Relaxed surfaces of TaWSi4 (P4/mmm)

Miller indices refer to the conventional cell with roughly a = 3.2 Å, c = 8.0 Å. A slab's termination, or an adsorbate's site, needn't be the most stable one. Unless it was free, the lattice is the bulk crystal's, which may come from another functional.

A (101) slab (20 Si, 5 Ta and 5 W atoms), relaxed in r2SCAN+rVV10:
30
Lattice="3.2293 0 0 0 8.6005 0 0 0 28.8869" pbc="T T F"
Si 1.615 0.671 7.586
Si 0 4.772 7.578
Ta 0 7.352 8.433
W 1.615 3.037 8.557
Si 0 1.261 9.424
Si 1.615 5.528 9.375
Si 0 3.692 10.438
Si 1.615 8.056 10.437
Ta 0 6.182 11.436
W 1.615 1.872 11.463
Si 1.615 4.311 12.428
Si 0 0.057 12.454
Si 0 2.477 13.435
Si 1.615 6.832 13.451
W 1.615 0.663 14.443
Ta 0 4.963 14.443
Si 1.615 3.094 15.436
Si 0 7.449 15.452
Si 0 1.269 16.433
Si 1.615 5.615 16.459
W 1.615 8.055 17.424
Ta 0 3.744 17.451
Si 0 6.234 18.449
Si 1.615 1.87 18.45
Si 0 0.064 19.462
Si 1.615 4.398 19.512
W 1.615 6.89 20.33
Ta 0 2.574 20.454
Si 1.615 0.654 21.301
Si 0 5.154 21.309

A (110) slab (20 Si, 5 Ta and 5 W atoms), relaxed in r2SCAN+rVV10:
30
Lattice="4.5669 0 0 0 7.9713 0 0 0 24.0338" pbc="T T F"
Ta 0 0 7.428
Si 2.283 1.382 7.396
Si 2.283 6.589 7.396
Si 0 2.744 7.475
Si 0 5.228 7.475
W 2.283 3.986 7.628
Ta 2.283 0 9.7
Si 0 1.343 9.684
Si 2.283 2.678 9.743
Si 2.283 5.294 9.743
Si 0 6.628 9.684
W 0 3.986 9.79
Ta 0 0 12.017
Si 2.283 1.345 12.017
Si 0 2.662 12.017
W 2.283 3.986 12.017
Si 0 5.309 12.017
Si 2.283 6.626 12.017
W 0 3.986 14.244
Ta 2.283 0 14.334
Si 0 1.343 14.35
Si 2.283 2.678 14.291
Si 2.283 5.294 14.291
Si 0 6.628 14.35
W 2.283 3.986 16.405
Ta 0 0 16.605
Si 2.283 1.382 16.638
Si 0 2.744 16.559
Si 0 5.228 16.559
Si 2.283 6.589 16.638

A (001) slab (8 Si, 2 Ta and 2 W atoms), relaxed in r2SCAN+rVV10 with the first 4 atoms held:
12
Lattice="3.2293 0 0 0 3.2293 0 0 0 29.5201" pbc="T T F"
Ta 0 0 12.738
Si 1.615 1.615 14.099
Si 0 0 15.421
W 1.615 1.615 16.724
Si 0 0 7.56
W 1.615 1.615 8.784
Si 0 0 10.07
Si 1.615 1.615 11.365
Si 0 0 18.023
Si 1.615 1.615 19.33
Ta 0 0 20.696
Si 1.615 1.615 21.883

A (102) slab (20 Si, 5 Ta and 5 W atoms), relaxed in r2SCAN+rVV10 with the first 11 atoms held:
30
Lattice="3.2293 0 0 0 10.2593 0 0 0 27.0234" pbc="T T F"
W 1.615 0.047 11.612
Si 0 8.278 12.046
Si 1.615 6.234 12.468
Ta 0 4.161 12.866
Si 1.615 2.087 13.264
Si 0 0.043 13.686
W 1.615 8.274 14.121
Si 0 6.245 14.555
Si 1.615 4.201 14.977
Ta 0 2.128 15.375
Si 1.615 0.054 15.773
Si 1.615 0.074 7.534
Ta 0 8.279 7.876
Si 1.615 6.264 8.237
Si 0 3.995 8.745
W 1.615 2.049 9.163
Si 0 0.077 9.478
Si 1.615 8.294 9.945
Ta 0 6.188 10.301
Si 1.615 4.121 10.748
Si 0 2.081 11.166
Si 0 8.277 16.21
W 1.615 6.27 16.633
Si 0 4.203 17.049
Si 1.615 2.156 17.542
Ta 0 0.111 17.914
Si 1.615 8.3 18.203
Si 0 6.22 18.699
W 1.615 4.219 19.009
Si 0 2.314 19.495

A (103) slab (20 Si, 5 Ta and 5 W atoms), relaxed in r2SCAN+rVV10:
30
Lattice="3.2293 0 0 0 12.5457 0 0 0 23.1568" pbc="T T F"
Si 1.615 3.109 7.439
Si 0 0.728 7.487
Ta 0 5.164 7.499
Si 0 9.308 7.523
Si 1.615 7.218 7.568
W 1.615 11.325 7.616
Ta 0 2.578 9.428
Si 1.615 0.446 9.49
Si 1.615 4.715 9.516
Si 0 6.791 9.538
Si 0 10.927 9.544
W 1.615 8.832 9.561
Si 1.615 2.193 11.536
Ta 0 0.077 11.578
Si 0 4.27 11.566
W 1.615 6.35 11.578
Si 0 8.431 11.591
Si 1.615 10.507 11.621
Si 0 1.773 13.613
W 1.615 3.868 13.595
Si 0 5.91 13.619
Si 1.615 7.986 13.641
Ta 0 10.122 13.729
Si 1.615 12.255 13.667
W 1.615 1.375 15.541
Si 0 3.392 15.634
Si 1.615 5.482 15.589
Ta 0 7.537 15.658
Si 1.615 9.592 15.718
Si 0 11.973 15.67

A (111) slab (40 Si, 10 Ta and 10 W atoms), relaxed in r2SCAN+rVV10:
60
Lattice="4.5669 0 0 0 16.5838 0 0 0 25.8757" pbc="T T F"
Ta 0 0.101 7.654
Si 2.283 1.375 7.721
Si 0 9.571 8.02
Si 0 2.625 8.311
Si 2.283 10.922 8.277
W 2.283 3.784 8.706
W 0 12.026 8.716
Si 2.283 13.268 8.919
Si 0 5.049 8.952
Si 0 14.572 9.111
Si 2.283 6.326 9.197
Ta 2.283 16.005 9.521
Ta 0 7.64 9.664
Si 2.283 8.933 9.783
Si 0 0.745 10.051
Si 2.283 1.96 10.384
Si 0 10.197 10.437
W 0 3.204 10.817
W 2.283 11.476 10.805
Si 2.283 4.473 11.122
Si 0 12.734 11.118
Si 2.283 14.018 11.428
Si 0 5.746 11.487
Ta 2.283 7.025 11.835
Ta 0 15.317 11.759
Si 2.283 0.028 12.176
Si 0 8.319 12.195
Si 0 1.299 12.571
Si 2.283 9.584 12.558
W 2.283 2.574 12.938
W 0 10.866 12.938
Si 0 3.849 13.305
Si 2.283 12.148 13.318
Si 2.283 5.119 13.699
Si 0 13.413 13.681
Ta 2.283 14.706 14.041
Ta 0 6.415 14.117
Si 2.283 7.714 14.448
Si 0 15.986 14.389
Si 2.283 0.674 14.754
Si 0 8.998 14.758
W 0 1.944 15.058
W 2.283 10.256 15.07
Si 0 11.535 15.439
Si 2.283 3.188 15.491
Si 0 4.403 15.824
Si 2.283 12.798 16.093
Ta 0 14.091 16.211
Ta 2.283 5.726 16.355
Si 2.283 15.406 16.678
Si 0 7.16 16.765
Si 0 0.099 16.924
Si 2.283 8.464 16.956
W 2.283 1.363 17.17
W 0 9.705 17.16
Si 0 2.523 17.565
Si 2.283 10.809 17.598
Si 0 12.161 17.856
Si 2.283 3.773 18.155
Ta 0 5.046 18.222

A (211) slab (32 Si, 8 Ta and 8 W atoms), relaxed in r2SCAN+rVV10:
48
Lattice="7.2209 0 0 -2.8883 8.101 0 0 0 25.8039" pbc="T T F"
Si 4.49 2.852 7.549
Si -0.574 6.737 7.491
Ta 4.266 0.297 8.006
W -0.763 4.349 8.117
Si 6.507 1.688 8.373
Si 1.457 5.697 8.47
Si 3.599 7.206 8.783
Si 1.413 3.231 8.883
Ta 1.483 0.508 9.298
W 3.64 4.56 9.387
Si 3.581 2.005 9.766
Si -1.479 6.008 9.783
Si 5.791 3.387 10.327
Si 0.726 7.389 10.309
Ta 5.781 0.762 10.763
W 0.718 4.827 10.813
Si 0.745 2.225 11.214
Si 2.906 6.247 11.235
Si 2.896 3.669 11.698
Si -2.149 7.673 11.687
Ta 2.889 1.032 12.202
W 5.051 5.08 12.196
Si 5.049 2.499 12.666
Si -0.004 6.503 12.668
Si 0.004 3.915 13.136
Si 2.172 7.92 13.138
Ta 0 1.285 13.602
W 2.17 5.339 13.608
Si 2.149 2.745 14.117
Si 4.325 6.749 14.106
Si 2.144 0.092 14.59
Si 4.315 4.171 14.569
Ta 4.328 1.555 15.041
W -0.718 5.591 14.99
Si -0.726 3.029 15.495
Si 1.43 7.031 15.477
Si 6.528 0.312 16.038
Si 1.479 4.41 16.021
W 3.581 5.858 16.417
Ta 1.406 1.81 16.506
Si -1.413 7.187 16.921
Si 3.622 3.212 17.021
Si -1.457 4.721 17.334
Si 3.602 0.629 17.431
W 0.763 6.069 17.687
Ta 5.843 2.02 17.798
Si 0.574 3.682 18.313
Si 2.731 7.566 18.255
